Relaxed crystal structures

KAlSe2 (I4/mcm), relaxed in r2SCAN+rVV10:
{"group": "I4/mcm", "cell": {"a": 7.986, "c": 6.397}, "sites": [["K", "4a", 0, 0, 0.25], ["Al", "4b", 0, 0.5, 0.25], ["Se", "8h", 0.1602, 0.6602, 0]]}

KTlAl2Se4 (I422), relaxed in r2SCAN+rVV10:
{"group": "I422", "cell": {"a": 7.992, "c": 6.414}, "sites": [["K", "2a", 0, 0, 0], ["Tl", "2b", 0, 0, 0.5], ["Al", "4c", 0, 0.5, 0], ["Se", "8j", 0.16, 0.66, 0.25]]}

KSr2YSe4 (Cmmm), relaxed in r2SCAN+rVV10:
{"group": "Cmmm", "cell": {"a": 12.351, "b": 8.888, "c": 4.293}, "sites": [["Y", "2a", 0, 0, 0], ["K", "2b", 0.5, 0, 0], ["Sr", "4f", 0.25, 0.25, 0.5], ["Se", "4g", 0.2346, 0, 0], ["Se", "4j", 0, 0.2206, 0.5]]}

K2TlLa3Se6 (C2/m), relaxed in r2SCAN+rVV10:
{"group": "C2/m", "cell": {"a": 7.631, "b": 13.217, "c": 7.977, "beta": 108.59}, "sites": [["Tl", "2a", 0, 0, 0], ["K", "4g", 0, 0.3331, 0], ["La", "2d", 0, 0.5, 0.5], ["La", "4h", 0, 0.1663, 0.5], ["Se", "4i", 0.7613, 0, 0.2846], ["Se", "8j", 0.7616, 0.3333, 0.2845]]}

K2TlAc3Se6 (C2/m), relaxed in r2SCAN+rVV10:
{"group": "C2/m", "cell": {"a": 7.878, "b": 13.643, "c": 8.011, "beta": 109.13}, "sites": [["Tl", "2a", 0, 0, 0], ["K", "4g", 0, 0.3331, 0], ["Ac", "2d", 0, 0.5, 0.5], ["Ac", "4h", 0, 0.1661, 0.5], ["Se", "4i", 0.7587, 0, 0.2776], ["Se", "8j", 0.7595, 0.3331, 0.2778]]}

K3TlAc4Se8 (C2/m), relaxed in r2SCAN+rVV10:
{"group": "C2/m", "cell": {"a": 15.757, "b": 9.099, "c": 8.01, "beta": 109.15}, "sites": [["Tl", "2a", 0, 0, 0], ["K", "2b", 0, 0.5, 0], ["K", "4e", 0.25, 0.25, 0], ["Ac", "4h", 0, 0.2497, 0.5], ["Ac", "4i", 0.2493, 0, 0.4966], ["Se", "4i", 0.3797, 0, 0.2766], ["Se", "4i", 0.8793, 0, 0.2786], ["Se", "8j", 0.1297, 0.2512, 0.2777]]}

K2TlAc3Se6 (P-3m1), relaxed in r2SCAN+rVV10:
{"group": "P-3m1", "cell": {"a": 4.55, "c": 22.696}, "sites": [["Tl", "1a", 0, 0, 0], ["K", "2d", "1/3", "2/3", 0.6668], ["Ac", "1b", 0, 0, 0.5], ["Ac", "2d", "1/3", "2/3", 0.1665], ["Se", "2c", 0, 0, 0.2407], ["Se", "2d", "1/3", "2/3", 0.9073], ["Se", "2d", "1/3", "2/3", 0.4258]]}

K2TlAc3Se6 (I41/amd), relaxed in r2SCAN+rVV10:
{"group": "I4_1/amd", "origin": 1, "cell": {"a": 6.336, "c": 39.43}, "sites": [["Tl", "4a", 0, 0, 0], ["K", "8e", 0, 0, 0.3329], ["Ac", "4b", 0, 0, 0.5], ["Ac", "8e", 0, 0, 0.1668], ["Se", "8e", 0, 0, 0.0885], ["Se", "8e", 0, 0, 0.2451], ["Se", "8e", 0, 0, 0.4218]]}
